Relaxed point defects in CH2ON (P21/c)

Each is one defect in a periodic cell, named by the atoms that it adds and removes. Nearby atoms may have rearranged, and its site needn't be the most stable one. Unless it was free, the lattice is the bulk crystal's, which may come from another functional.

C in place of one H atom (C25H47N24O24, charge -1), loosely relaxed in r2SCAN+rVV10:
120
Lattice="6.2644 0 -6.2495 0 10.1076 0 9.7439 0 6.8252" pbc="T T T"
N 6.723 2.962 -5.607
C 6.769 1.652 -5.54
H 7.477 3.521 -5.216
C 7.746 0.858 -4.967
H 7.66 9.894 -4.89
N 8.87 1.376 -4.38
H 4.389 4.889 -4.206
C 4.34 5.967 -4.238
H 4.628 8.636 -4.094
O 4.305 0.707 -3.915
C 5.319 6.777 -3.682
N 5.382 8.087 -3.685
H 6.148 6.276 -3.187
H 6.162 8.554 -3.196
H 10.958 3.877 -2.75
H 10.849 1.61 -2.728
H 5.707 1.658 -2.607
H 5.538 3.921 -2.406
O 7.45 9.371 -2.344
N 6.542 2.115 -2.228
N 11.6 2.051 -2.184
C 11.733 3.354 -2.207
C 6.509 3.472 -2.216
O 2.558 7.472 -1.886
N 2.719 8.722 -1.786
H 12.306 1.466 -1.744
C 7.54 4.265 -1.73
O 7.967 7.329 -1.709
N 8.209 8.57 -1.705
N 8.796 3.813 -1.628
C 12.718 4.128 -1.606
H 12.697 5.206 -1.641
H 7.317 5.273 -1.385
N 2.973 3.669 -1.315
H 3.883 0.212 -1.188
O 3.18 2.423 -1.244
C 3.818 9.243 -1.161
H 9.362 0.044 -1.077
C 7.127 1.409 -1.125
C 9.273 9.081 -1.024
N 13.745 3.608 -0.887
O 9.584 4.567 -0.898
H 4.096 6.578 -0.882
O 3.786 4.489 -0.779
O 8.2 1.712 -0.676
O 13.88 2.357 -0.731
H 9.611 6.334 -0.632
C 4.796 8.458 -0.568
N 4.845 7.149 -0.495
O 14.586 4.415 -0.357
C 10.179 8.313 -0.315
N 10.258 7.012 -0.201
H 0.23 8.902 -0.196
H 0.254 6.621 -0.125
H 5.635 8.987 -0.121
H 5.599 6.694 0.036
H 10.958 8.865 0.204
H 5.019 3.475 0.273
H 10.474 3.533 0.299
H 11.009 6.614 0.372
H 4.925 1.18 0.52
H 10.396 1.232 0.539
H 15.703 3.426 0.712
H 15.662 1.14 0.846
N 5.763 3.019 0.807
C 5.79 1.701 0.909
N 11.153 3.073 0.93
O 1.411 5.664 0.891
C 11.205 1.765 1.034
H 6.55 3.565 1.149
O 6.721 5.735 1.115
O 2.135 7.706 1.25
H 11.879 3.643 1.362
N 2.271 6.455 1.399
O 12.139 5.657 1.465
O 7.416 7.784 1.503
C 6.711 0.934 1.63
N 7.57 6.535 1.622
C 12.144 0.988 1.701
H 6.637 9.965 1.668
H 12.076 10.019 1.744
O 12.829 7.72 1.796
O 2.829 2.614 1.86
N 12.995 6.472 1.937
C 3.317 5.929 2.095
N 7.828 1.436 2.191
O 8.05 2.69 2.245
H 3.315 4.852 2.161
H 8.684 4.934 2.286
C 8.641 6.013 2.292
H 3.68 8.605 2.274
O 3.441 0.575 2.407
N 13.223 1.509 2.37
O 13.383 2.76 2.447
H 8.961 8.712 2.539
O 8.683 0.627 2.723
C 4.276 6.712 2.715
N 4.385 8.02 2.719
C 9.6 6.804 2.9
N 9.679 8.114 2.948
H 5.047 6.184 3.267
H 5.122 8.467 3.276
H 10.41 6.28 3.399
H 10.432 8.554 3.49
H 9.855 1.597 3.674
H 9.852 3.88 3.753
N 10.615 2.062 4.199
C 10.674 3.37 4.247
O 6.264 9.456 4.378
H 11.352 1.5 4.62
O 11.603 9.526 4.554
O 6.969 7.405 4.742
C 11.628 4.172 4.856
H 11.555 5.247 4.877
N 7.117 8.655 4.873
H 8.234 0.145 5.544
C 8.187 9.175 5.547
H 8.511 6.488 5.764
C 9.157 8.382 6.137
N 9.237 7.073 6.173

C in place of one H atom (C25H47N24O24, charge +2, atomic moments summing to 0.8 μB), loosely relaxed in r2SCAN+rVV10:
120
Lattice="6.2644 0 -6.2495 0 10.1076 0 9.7439 0 6.8252" pbc="T T T"
C 6.871 1.717 -5.646
N 6.759 3.022 -5.597
H 7.489 3.598 -5.183
C 7.845 0.918 -5.059
N 8.861 1.421 -4.298
O 8.985 2.666 -4.102
H 4.552 8.647 -4.139
O 4.535 0.66 -3.875
C 5.229 6.748 -3.835
N 5.297 8.058 -3.778
O 9.672 0.602 -3.747
H 6.084 6.22 -3.426
H 6.11 8.495 -3.364
H 5.699 1.263 -2.958
H 5.32 3.385 -2.903
H 10.85 1.566 -2.675
H 10.888 3.845 -2.641
N 6.441 1.799 -2.396
C 6.235 3.109 -2.382
N 11.571 2.016 -2.099
C 11.678 3.327 -2.103
O 7.357 9.906 -2.014
C 2.018 4.162 -1.944
H 1.983 5.241 -1.947
O 2.567 7.464 -1.944
C 6.976 4.164 -1.807
N 2.71 8.708 -1.792
O 12.451 9.437 -1.812
C 7.473 1.123 -1.734
H 12.301 1.441 -1.681
H 6.529 5.154 -1.733
O 7.89 7.76 -1.573
C 12.646 4.116 -1.509
H 12.631 5.195 -1.549
N 3.128 3.634 -1.359
N 8.337 8.875 -1.408
N 8.18 3.991 -1.338
O 3.298 2.385 -1.239
C 3.774 9.222 -1.097
H 3.791 0.193 -1.048
O 8.29 1.644 -1.019
H 9.634 0.252 -0.885
O 4.032 4.433 -0.933
H 4.107 6.546 -0.95
C 9.446 9.302 -0.853
N 13.712 3.589 -0.828
O 8.994 4.703 -0.804
O 13.858 2.342 -0.692
H 9.493 6.634 -0.676
N 4.826 7.115 -0.507
C 4.734 8.426 -0.501
O 14.561 4.394 -0.327
H 0.262 6.608 -0.2
N 10.259 7.111 -0.207
C 10.35 8.396 -0.225
H 5.57 6.661 0.039
H 5.528 8.935 0.042
H 5.035 3.514 0.325
H 10.972 6.554 0.332
H 11.195 8.835 0.294
H 4.936 1.232 0.552
H 15.83 1.207 0.627
H 15.743 3.481 0.701
H 10.395 3.397 0.768
H 10.456 1.132 0.895
N 5.778 3.055 0.866
O 1.444 5.657 0.902
C 5.79 1.746 0.987
O 6.842 5.747 0.967
H 1.587 9.949 1.094
N 11.228 2.987 1.171
H 6.542 3.611 1.247
C 11.315 1.68 1.269
O 12.04 5.685 1.289
N 2.269 6.458 1.443
O 2.073 7.707 1.396
O 7.486 7.812 1.397
H 11.96 3.611 1.503
N 7.651 6.564 1.52
C 6.746 0.954 1.595
O 12.731 7.734 1.7
H 6.646 9.99 1.692
C 12.327 0.918 1.826
N 12.893 6.488 1.803
H 12.274 9.949 1.875
H 3.436 4.857 2.029
C 3.364 5.934 2.081
N 7.885 1.465 2.16
O 8.115 2.709 2.158
C 8.703 6.054 2.229
H 8.735 4.975 2.266
H 3.657 8.596 2.314
N 13.415 1.46 2.437
H 14.032 4.885 2.424
C 13.977 5.962 2.441
O 13.569 2.707 2.513
H 8.951 8.734 2.53
O 8.719 0.663 2.685
C 4.333 6.72 2.682
N 4.384 8.032 2.749
C 9.635 6.854 2.882
N 9.692 8.16 2.932
H 5.165 6.201 3.152
H 5.145 8.49 3.268
H 10.437 6.339 3.406
H 10.427 8.614 3.494
H 9.897 1.623 3.791
H 9.924 3.909 3.878
N 10.671 2.07 4.297
C 10.755 3.377 4.333
O 11.607 9.522 4.542
H 11.413 1.485 4.678
O 6.936 7.387 4.734
N 7.081 8.635 4.883
H 8.191 0.127 5.545
C 8.165 9.155 5.522
H 8.51 6.479 5.703
N 9.242 7.059 6.109
C 9.156 8.366 6.089
H 9.972 8.889 6.579

C in place of one H atom (C25H47N24O24, charge -2, atomic moments summing to 0.7 μB), loosely relaxed in r2SCAN+rVV10:
120
Lattice="6.2644 0 -6.2495 0 10.1076 0 9.7439 0 6.8252" pbc="T T T"
H 6.021 1.076 -5.943
C 6.836 1.602 -5.455
N 6.758 2.912 -5.511
O 7.633 5.562 -5.227
H 7.477 3.497 -5.093
C 7.814 0.819 -4.869
H 7.778 9.848 -4.875
N 8.932 1.343 -4.277
O 9.086 2.586 -4.153
H 4.387 5.089 -4.139
C 4.348 6.168 -4.136
O 4.352 0.748 -3.946
H 4.718 8.863 -3.826
C 5.341 6.937 -3.545
N 5.447 8.248 -3.47
H 6.162 6.399 -3.08
H 5.466 1.87 -2.894
H 5.724 4.166 -2.878
H 6.226 8.659 -2.942
N 11.828 1.935 -2.348
C 6.394 3.585 -2.256
N 6.015 2.28 -2.125
H 7.639 5.271 -1.96
H 12.506 1.361 -1.857
O 2.423 7.371 -1.855
N 8.121 8.396 -1.891
C 7.519 4.212 -1.8
O 8.14 7.112 -1.829
O 12.529 9.368 -1.845
N 2.563 8.615 -1.633
O 6.222 0.161 -1.429
N 2.89 3.597 -1.317
O 3.044 2.352 -1.155
N 8.58 3.635 -1.165
H 8.919 0.025 -1.144
C 6.235 1.36 -1.124
C 8.996 9.052 -1.112
O 8.67 2.376 -0.95
N 13.812 3.537 -0.871
H 4.017 6.418 -0.926
C 3.605 9.098 -0.918
H 3.631 0.064 -0.825
O 3.727 4.42 -0.835
O 9.552 4.426 -0.786
O 13.947 2.291 -0.681
H 9.61 6.495 -0.692
N 4.729 6.991 -0.476
C 4.603 8.293 -0.386
O 14.611 4.354 -0.292
C 9.974 8.451 -0.309
N 10.209 7.164 -0.197
H 0.173 8.865 -0.068
H 5.519 6.537 0.003
H 0.219 6.576 0.008
H 5.399 8.803 0.143
H 5.225 3.539 0.185
H 10.526 3.601 0.326
H 10.63 9.098 0.27
C 6.101 1.708 0.389
H 10.966 6.819 0.406
H 10.474 1.329 0.459
H 5.15 1.173 0.581
N 5.891 3.066 0.792
H 15.747 3.36 0.779
N 11.245 3.138 0.923
H 6.75 3.592 0.893
C 11.277 1.832 0.992
O 6.788 5.759 0.987
H 7.149 9.984 1.085
C 7.124 0.952 1.175
O 2.101 7.611 1.341
H 11.959 3.688 1.394
O 12.156 5.879 1.53
N 2.259 6.361 1.473
O 7.415 7.799 1.515
N 7.59 6.55 1.571
C 12.206 1.035 1.654
H 12.146 10.066 1.665
N 8.065 1.44 1.943
O 12.853 7.935 1.929
N 13.008 6.682 2.04
H 3.403 4.762 2.091
C 3.356 5.84 2.089
O 8.272 2.693 2.174
H 8.683 4.93 2.23
N 13.263 1.551 2.34
C 8.637 6.01 2.266
O 3.568 0.534 2.375
O 13.429 2.803 2.445
H 3.668 8.511 2.357
O 8.887 0.587 2.554
H 8.979 8.736 2.58
C 4.333 6.621 2.686
N 4.414 7.931 2.733
C 9.561 6.789 2.941
N 9.646 8.096 3.02
H 5.148 6.089 3.165
H 4.845 1.482 3.325
H 4.928 3.746 3.279
H 5.161 8.38 3.274
H 10.343 6.253 3.47
H 9.851 1.49 3.574
H 9.847 3.77 3.62
H 10.383 8.516 3.602
C 5.661 3.239 3.893
N 10.571 1.973 4.17
C 10.635 3.28 4.185
H 6.552 5.111 4.519
C 6.573 4.034 4.577
H 11.282 1.427 4.652
O 11.442 9.44 4.729
C 11.568 4.091 4.812
H 11.528 5.168 4.774
O 6.97 7.325 4.806
N 7.112 8.578 4.929
H 8.209 0.081 5.602
C 8.167 9.111 5.611
H 8.504 6.432 5.86
C 9.123 8.333 6.242
N 9.21 7.024 6.293

C in place of one O atom (C25H48N24O23, charge +2), loosely relaxed in r2SCAN+rVV10:
120
Lattice="6.2644 0 -6.2495 0 10.1076 0 9.7439 0 6.8252" pbc="T T T"
C 6.829 1.705 -5.59
N 6.773 3.014 -5.574
H 7.516 3.504 -5.084
C 7.789 0.905 -4.989
H 7.747 9.935 -5.023
O 8.169 7.534 -4.821
N 8.853 1.407 -4.299
H 4.288 4.889 -4.279
O 9.023 2.653 -4.153
H 4.549 8.658 -4.143
O 4.353 0.617 -3.982
O 9.692 0.587 -3.797
C 5.187 6.776 -3.694
N 5.267 8.086 -3.7
H 6.008 8.543 -3.16
H 5.979 6.272 -3.144
H 5.533 1.48 -2.897
H 5.481 3.756 -2.815
H 10.861 1.571 -2.723
H 10.866 3.843 -2.544
N 6.28 1.948 -2.365
C 6.315 3.257 -2.327
N 11.626 2.006 -2.194
O 7.308 9.361 -2.163
C 11.698 3.307 -2.101
H 1.963 5.233 -1.959
H 7.032 1.405 -1.948
C 2.003 4.154 -1.927
H 12.355 1.409 -1.806
O 7.993 7.295 -1.829
O 2.494 7.438 -1.778
C 7.278 4.065 -1.741
H 7.209 5.142 -1.728
N 8.14 8.54 -1.683
N 2.674 8.691 -1.703
C 12.671 4.079 -1.488
H 12.616 5.155 -1.442
N 3.051 3.652 -1.202
H 3.8 0.189 -1.056
O 3.234 2.411 -1.092
N 8.379 3.569 -1.095
C 3.76 9.217 -1.054
H 9.278 0.02 -0.995
O 8.561 2.328 -0.97
C 9.228 9.047 -1.004
H 4.112 6.541 -0.882
O 13.918 2.299 -0.76
N 13.759 3.545 -0.847
H 9.467 6.352 -0.686
O 9.226 4.398 -0.623
O 3.845 4.478 -0.634
N 4.835 7.12 -0.458
C 4.745 8.431 -0.481
O 14.601 4.349 -0.335
N 10.186 6.942 -0.261
C 10.148 8.245 -0.328
H 5.608 6.668 0.048
H 5.565 8.954 0.005
H 10.948 8.76 0.198
H 5.089 3.539 0.336
H 10.93 6.49 0.301
H 5.093 1.263 0.385
H 10.413 1.217 0.545
H 10.41 3.491 0.481
H 15.77 1.208 0.699
H 15.779 3.506 0.726
C 5.907 1.775 0.891
N 5.842 3.083 0.866
C 1.494 6.251 0.896
N 11.161 3.039 1.016
C 11.223 1.732 1.055
O 6.724 5.75 1.161
H 6.576 3.648 1.288
O 12.096 5.648 1.316
H 11.882 3.616 1.446
C 6.871 0.979 1.489
O 7.453 7.807 1.452
H 6.833 10.008 1.47
N 2.591 6.262 1.633
N 7.599 6.562 1.608
C 12.181 0.94 1.672
O 12.759 7.714 1.679
H 12.132 9.969 1.665
N 12.922 6.473 1.82
N 7.952 1.49 2.158
N 13.265 1.442 2.348
O 8.115 2.734 2.288
H 3.887 4.882 2.271
H 8.724 4.968 2.283
C 3.671 5.949 2.296
C 8.687 6.048 2.261
H 3.68 8.729 2.433
O 13.428 2.685 2.467
C 13.99 5.968 2.518
H 8.998 8.737 2.485
O 8.795 0.675 2.651
C 9.651 6.847 2.867
C 4.518 6.887 2.919
N 4.405 8.182 2.907
N 9.722 8.153 2.902
H 10.458 6.327 3.377
H 5.144 8.739 3.407
H 5.376 6.5 3.456
H 10.461 8.604 3.459
H 9.98 1.59 3.709
H 10.005 3.866 3.734
N 10.73 2.048 4.245
C 10.801 3.353 4.267
O 6.252 9.588 4.316
O 6.855 7.505 4.644
O 11.58 9.492 4.603
H 11.441 1.473 4.693
N 7.072 8.741 4.8
H 8.249 0.167 5.514
H 8.264 6.548 5.541
C 8.158 9.2 5.474
N 9.045 7.021 5.986
C 9.08 8.327 6.029
H 9.766 6.466 6.441
H 9.932 8.774 6.532

C in place of one O atom (C25H48N24O23, charge -2), loosely relaxed in r2SCAN+rVV10:
120
Lattice="6.2644 0 -6.2495 0 10.1076 0 9.7439 0 6.8252" pbc="T T T"
N 6.677 2.966 -5.668
C 6.856 1.669 -5.643
H 7.237 3.73 -5.207
C 7.342 5.676 -5.051
C 7.809 0.901 -4.99
H 7.794 9.925 -5.001
O 8.224 7.832 -4.832
N 8.3 6.479 -4.685
N 8.846 1.439 -4.29
O 9.01 2.687 -4.197
H 4.581 8.654 -4.14
O 4.436 0.674 -3.992
C 5.292 6.787 -3.779
O 9.675 0.648 -3.727
N 5.312 8.105 -3.7
H 6.071 6.268 -3.238
H 6.071 8.566 -3.197
H 5.609 1.68 -2.973
H 5.715 3.978 -2.989
H 10.799 1.577 -2.747
H 10.813 3.87 -2.707
N 6.357 2.129 -2.433
C 6.474 3.439 -2.432
N 11.558 2.042 -2.225
C 11.628 3.352 -2.208
H 7.052 1.548 -1.969
O 7.223 9.554 -1.961
C 2.008 4.085 -1.924
H 1.944 5.162 -1.89
O 2.574 7.387 -1.896
H 12.294 1.476 -1.804
C 7.429 4.207 -1.787
H 7.438 5.283 -1.844
O 12.58 9.536 -1.81
N 2.732 8.631 -1.728
C 12.606 4.144 -1.629
H 12.569 5.222 -1.638
O 7.879 7.491 -1.567
N 8.071 8.735 -1.482
N 3.094 3.563 -1.28
O 3.261 2.311 -1.183
N 8.44 3.668 -1.052
H 3.831 0.096 -0.999
N 13.687 3.619 -0.981
C 3.787 9.127 -1.026
H 9.246 0.205 -0.87
O 8.577 2.411 -0.921
C 9.178 9.236 -0.853
O 13.838 2.366 -0.848
O 3.933 4.368 -0.761
H 4.067 6.456 -0.802
H 9.499 6.557 -0.663
O 9.277 4.456 -0.488
N 4.815 7.02 -0.407
C 4.749 8.329 -0.425
C 10.15 8.438 -0.271
N 10.218 7.129 -0.229
H 0.275 8.817 -0.112
H 0.158 6.486 0.073
H 5.559 6.563 0.13
H 5.563 8.837 0.08
H 10.973 8.95 0.217
H 5.102 3.454 0.29
H 10.973 6.669 0.306
H 5.098 1.172 0.393
H 10.429 3.5 0.509
H 15.874 1.099 0.609
H 10.476 1.223 0.562
H 15.658 3.334 0.58
N 5.859 3.003 0.821
C 5.919 1.692 0.88
N 11.196 3.056 1.034
C 11.285 1.746 1.062
O 6.837 5.635 1.13
H 6.589 3.583 1.231
H 11.91 3.658 1.444
O 12.066 5.688 1.36
C 6.874 0.897 1.49
O 7.483 7.696 1.531
H 6.809 9.927 1.506
H 12.227 9.986 1.634
C 12.259 0.958 1.654
N 7.662 6.451 1.656
O 12.739 7.766 1.73
N 12.941 6.507 1.852
N 7.956 1.408 2.145
C 3.232 5.985 2.132
H 3.286 4.906 2.153
N 13.327 1.476 2.331
O 8.135 2.656 2.263
H 8.792 4.874 2.339
C 8.73 5.95 2.342
H 14.109 4.931 2.428
H 3.552 8.622 2.351
O 13.47 2.726 2.466
C 14.03 6.006 2.47
O 8.814 0.602 2.64
C 4.24 6.745 2.632
H 9.001 8.626 2.572
N 4.361 8.088 2.653
H 5.091 6.213 3.048
C 9.678 6.752 2.958
N 9.731 8.062 2.999
H 5.078 8.517 3.23
H 10.491 6.244 3.466
H 10.479 8.52 3.538
H 9.972 1.544 3.687
H 9.974 3.826 3.803
N 10.725 1.991 4.224
C 10.791 3.302 4.287
H 11.448 1.405 4.637
O 11.64 9.457 4.585
O 6.978 7.448 4.728
N 7.152 8.693 4.919
C 8.223 9.16 5.619
H 8.269 0.129 5.665
H 8.484 6.53 5.738
O 8.292 4.41 5.751
N 9.271 7.028 6.151
C 9.197 8.336 6.186

C in place of one O atom (C25H48N24O23, charge +1, atomic moments summing to 0.7 μB), loosely relaxed in r2SCAN+rVV10:
120
Lattice="6.2644 0 -6.2495 0 10.1076 0 9.7439 0 6.8252" pbc="T T T"
C 6.82 1.693 -5.593
N 6.765 3.003 -5.582
H 7.511 3.492 -5.098
C 7.782 0.893 -4.996
H 7.735 9.924 -5.022
O 8.201 7.55 -4.847
N 8.85 1.394 -4.31
H 4.281 4.869 -4.266
O 9.016 2.641 -4.165
H 4.56 8.642 -4.13
O 4.366 0.586 -3.985
O 9.692 0.577 -3.81
C 5.194 6.752 -3.698
N 5.279 8.063 -3.698
H 5.991 6.247 -3.156
H 6.026 8.516 -3.16
H 5.526 1.497 -2.905
H 5.486 3.773 -2.822
H 10.857 1.611 -2.711
H 10.857 3.887 -2.529
N 6.275 1.962 -2.373
C 6.319 3.272 -2.334
N 11.619 2.046 -2.183
C 11.692 3.349 -2.093
O 7.274 9.389 -2.147
H 7.023 1.411 -1.96
C 1.992 4.173 -1.93
H 12.352 1.451 -1.802
O 7.962 7.324 -1.794
O 2.518 7.453 -1.794
C 7.284 4.075 -1.747
H 7.215 5.152 -1.731
N 8.114 8.573 -1.654
N 2.69 8.705 -1.707
C 12.671 4.116 -1.486
H 12.613 5.192 -1.435
N 3.037 3.669 -1.212
H 3.821 0.197 -1.06
O 3.226 2.426 -1.104
N 8.377 3.576 -1.09
C 3.778 9.225 -1.057
H 9.242 0.051 -0.966
O 8.556 2.332 -0.976
C 9.192 9.08 -0.978
N 13.758 3.584 -0.852
H 4.13 6.547 -0.877
O 13.921 2.335 -0.775
H 9.456 6.386 -0.69
O 9.217 4.398 -0.597
O 3.831 4.492 -0.637
N 4.854 7.129 -0.458
C 4.766 8.441 -0.486
O 14.604 4.383 -0.333
N 10.182 6.973 -0.279
C 10.127 8.281 -0.332
H 5.628 6.679 0.048
H 5.587 8.965 -0.004
H 10.933 8.794 0.187
H 5.077 3.514 0.333
H 10.922 6.524 0.282
H 5.093 1.237 0.38
H 10.401 3.444 0.503
H 10.415 1.168 0.559
H 15.758 1.198 0.7
H 15.771 3.496 0.716
C 5.906 1.75 0.885
N 5.831 3.06 0.862
C 1.514 6.228 0.895
N 11.153 2.992 1.034
C 11.226 1.684 1.064
O 6.732 5.725 1.15
H 6.566 3.628 1.276
O 12.083 5.633 1.336
C 6.874 0.958 1.477
H 11.879 3.568 1.455
O 7.435 7.783 1.491
H 6.836 9.987 1.459
N 2.599 6.263 1.611
N 7.593 6.536 1.631
C 12.191 0.893 1.669
O 12.762 7.697 1.689
H 12.142 9.922 1.661
N 12.919 6.453 1.834
N 7.948 1.47 2.153
H 3.912 4.868 2.211
C 3.698 5.933 2.249
N 13.267 1.402 2.337
O 8.108 2.716 2.276
H 8.712 4.946 2.313
C 8.669 6.024 2.295
H 3.702 8.707 2.409
O 13.436 2.648 2.457
C 13.986 5.947 2.527
H 8.994 8.714 2.493
O 8.788 0.657 2.658
C 9.638 6.822 2.888
C 4.55 6.865 2.868
N 9.717 8.131 2.91
N 4.439 8.161 2.861
H 10.447 6.306 3.397
H 5.411 6.475 3.402
H 5.16 8.715 3.382
H 10.459 8.582 3.456
H 9.973 1.606 3.707
H 9.991 3.883 3.737
N 10.72 2.066 4.245
C 10.79 3.372 4.267
O 6.25 9.609 4.33
O 11.591 9.506 4.609
H 11.439 1.496 4.684
O 6.857 7.526 4.663
N 7.07 8.764 4.818
H 11.689 5.251 4.87
H 8.247 0.193 5.529
C 8.156 9.226 5.493
H 8.285 6.564 5.568
N 9.061 7.049 6.007
C 9.085 8.359 6.045
H 9.788 6.507 6.472
H 9.936 8.811 6.545

C in place of one O atom (C25H48N24O23, charge -1, atomic moments summing to 0.6 μB), loosely relaxed in r2SCAN+rVV10:
120
Lattice="6.2644 0 -6.2495 0 10.1076 0 9.7439 0 6.8252" pbc="T T T"
N 6.685 2.944 -5.687
C 6.838 1.643 -5.638
H 7.319 3.635 -5.264
C 7.509 5.69 -5.206
C 7.808 0.886 -5.002
H 7.804 9.911 -5.009
N 8.407 6.502 -4.733
N 8.845 1.442 -4.313
H 4.337 4.921 -4.313
O 8.983 2.694 -4.211
H 4.591 8.656 -4.069
O 4.421 0.662 -3.985
O 9.691 0.662 -3.767
C 5.244 6.782 -3.675
N 5.311 8.089 -3.63
H 6.049 6.259 -3.172
H 6.067 8.545 -3.109
H 5.6 1.645 -2.952
H 5.7 3.93 -2.978
H 10.81 1.586 -2.757
H 10.828 3.877 -2.715
N 6.349 2.095 -2.413
C 6.463 3.401 -2.415
N 11.565 2.049 -2.228
C 11.639 3.358 -2.212
O 7.199 9.546 -1.985
H 7.038 1.509 -1.948
C 2.019 4.089 -1.931
H 1.957 5.166 -1.903
O 2.549 7.391 -1.852
H 12.301 1.482 -1.808
C 7.42 4.184 -1.789
H 7.42 5.261 -1.849
N 2.713 8.635 -1.696
C 12.617 4.144 -1.627
H 12.581 5.223 -1.637
O 7.864 7.489 -1.593
N 8.05 8.732 -1.5
N 3.104 3.572 -1.282
O 3.269 2.322 -1.177
N 8.444 3.659 -1.058
H 3.818 0.105 -0.985
N 13.695 3.618 -0.974
C 3.774 9.136 -1.009
H 9.209 0.212 -0.881
O 8.575 2.408 -0.91
O 13.844 2.365 -0.851
C 9.149 9.243 -0.867
O 3.953 4.377 -0.783
H 4.06 6.463 -0.78
H 9.476 6.57 -0.684
O 9.281 4.453 -0.521
N 4.804 7.031 -0.383
C 4.738 8.338 -0.407
C 10.122 8.449 -0.286
N 10.195 7.14 -0.248
H 0.11 6.483 -0.065
H 0.209 8.774 -0.071
H 5.557 6.574 0.14
H 5.555 8.848 0.09
H 10.943 8.966 0.202
H 5.104 3.455 0.288
H 10.954 6.684 0.273
H 5.108 1.175 0.375
H 10.483 1.222 0.543
H 10.442 3.5 0.503
H 15.67 3.346 0.58
H 15.823 1.079 0.653
N 5.858 3.003 0.822
C 5.924 1.694 0.871
N 11.205 3.05 1.028
C 11.291 1.741 1.051
O 6.844 5.634 1.117
H 6.583 3.583 1.24
O 12.107 5.703 1.345
H 11.922 3.638 1.448
O 2.001 7.841 1.397
C 6.881 0.895 1.477
O 7.488 7.695 1.53
H 6.821 9.925 1.483
C 12.256 0.948 1.649
N 7.661 6.45 1.649
H 12.22 9.977 1.63
O 12.781 7.763 1.751
N 12.954 6.511 1.867
N 7.959 1.41 2.136
H 3.359 4.928 2.158
C 3.303 6.007 2.151
N 13.32 1.466 2.332
O 8.129 2.657 2.26
H 8.782 4.869 2.347
C 8.725 5.946 2.344
H 3.589 8.654 2.34
O 13.47 2.714 2.463
C 14.019 5.997 2.533
O 8.809 0.601 2.632
H 9.01 8.621 2.565
C 4.284 6.782 2.677
N 4.384 8.121 2.678
C 9.671 6.745 2.964
N 9.734 8.055 3
H 5.129 6.266 3.124
H 5.105 8.569 3.232
H 10.478 6.236 3.482
H 10.476 8.514 3.547
H 9.978 1.545 3.698
H 9.985 3.822 3.797
N 10.733 1.991 4.233
C 10.802 3.301 4.286
O 6.325 9.579 4.388
O 11.619 9.459 4.618
H 11.45 1.403 4.653
O 6.942 7.488 4.709
N 7.138 8.728 4.874
H 8.29 0.145 5.618
C 8.218 9.177 5.576
H 8.405 6.518 5.69
O 8.296 4.411 5.763
N 9.149 7.023 6.165
C 9.136 8.33 6.187

C in place of one N atom (C25H48N23O24, charge +1), loosely relaxed in r2SCAN+rVV10:
120
Lattice="6.2644 0 -6.2495 0 10.1076 0 9.7439 0 6.8252" pbc="T T T"
C 6.866 1.962 -5.601
N 6.806 3.272 -5.616
H 7.542 3.843 -5.203
H 7.765 0.064 -5.048
C 7.828 1.142 -5.032
N 8.918 1.636 -4.381
H 4.544 8.567 -4.084
O 4.377 0.528 -3.955
C 5.16 6.673 -3.657
N 5.239 7.983 -3.624
H 5.972 6.148 -3.162
H 6.016 8.434 -3.125
H 5.599 1.493 -2.969
H 5.629 3.773 -2.936
H 10.903 1.699 -2.796
H 10.906 3.976 -2.728
H 11.256 8.818 -2.665
N 6.348 1.949 -2.432
C 6.424 3.257 -2.407
N 11.646 2.152 -2.25
C 11.71 3.46 -2.209
H 7.064 1.379 -1.989
C 2.044 4.067 -2.01
O 7.107 9.372 -1.971
H 12.358 1.585 -1.795
C 7.376 4.046 -1.78
H 7.341 5.124 -1.803
O 2.563 7.228 -1.799
O 7.828 7.316 -1.666
N 2.764 8.446 -1.71
O 12.427 9.569 -1.748
C 12.668 4.243 -1.584
H 12.621 5.321 -1.577
N 7.978 8.566 -1.518
N 3.13 3.581 -1.351
N 13.301 8.751 -1.292
O 3.319 2.343 -1.205
H 4.125 9.97 -1.229
N 8.428 3.532 -1.08
O 8.596 2.286 -0.967
C 3.922 8.928 -1.014
N 13.745 3.728 -0.919
O 3.986 4.41 -0.872
C 9.066 9.08 -0.869
H 9.098 0.052 -0.837
O 13.911 2.483 -0.797
H 9.401 6.385 -0.668
H 4.037 6.234 -0.574
H 14.371 0.231 -0.543
O 9.249 4.344 -0.535
N 10.121 6.976 -0.253
C 10.031 8.284 -0.269
C 4.66 8.2 -0.18
H 0.15 6.718 0.018
H 0.082 8.993 0.006
H 5.154 3.377 0.21
N 4.496 6.809 0.167
H 10.834 8.804 0.246
H 5.194 1.098 0.285
H 10.869 6.527 0.292
H 5.506 8.663 0.313
H 5.479 6.394 0.371
H 10.483 1.111 0.501
H 10.448 3.391 0.47
H 15.78 1.466 0.726
H 15.791 3.728 0.687
C 5.98 1.627 0.815
N 5.892 2.933 0.765
C 11.282 1.628 1.026
N 11.203 2.935 1
O 1.444 5.979 1.005
O 6.664 5.643 1.102
H 6.598 3.507 1.218
C 2.237 6.92 1.244
O 2.04 8.156 1.255
H 11.92 3.508 1.439
O 12.004 5.613 1.403
C 6.928 0.853 1.463
H 3.802 5.401 1.533
C 3.725 6.489 1.462
H 6.907 9.883 1.452
C 12.237 0.833 1.645
N 7.501 6.456 1.648
O 7.311 7.701 1.557
H 12.198 9.862 1.619
O 12.679 7.664 1.818
N 12.848 6.415 1.915
O 2.855 2.873 1.997
N 7.972 1.388 2.162
N 13.296 1.346 2.337
O 8.131 2.635 2.269
H 8.607 4.851 2.305
C 8.553 5.929 2.319
O 3.49 0.798 2.361
H 3.695 9.021 2.355
O 13.472 2.59 2.454
H 13.964 4.812 2.579
C 13.926 5.89 2.574
C 4.448 7.151 2.593
H 8.892 8.636 2.589
O 8.799 0.583 2.709
C 9.51 6.717 2.948
N 4.351 8.396 2.86
N 9.591 8.022 3.004
H 5.131 6.57 3.212
H 10.31 6.181 3.45
H 10.363 8.451 3.514
H 9.991 3.745 3.743
H 10.01 1.464 3.754
C 10.817 3.254 4.249
N 10.767 1.946 4.259
O 11.757 9.305 4.625
H 11.521 1.427 4.702
H 11.725 5.142 4.787
O 6.897 7.51 4.775
C 8.094 9.261 5.646
O 8.328 4.542 5.828
H 8.471 6.572 5.807
N 9.159 7.166 6.267
C 9.056 8.472 6.265
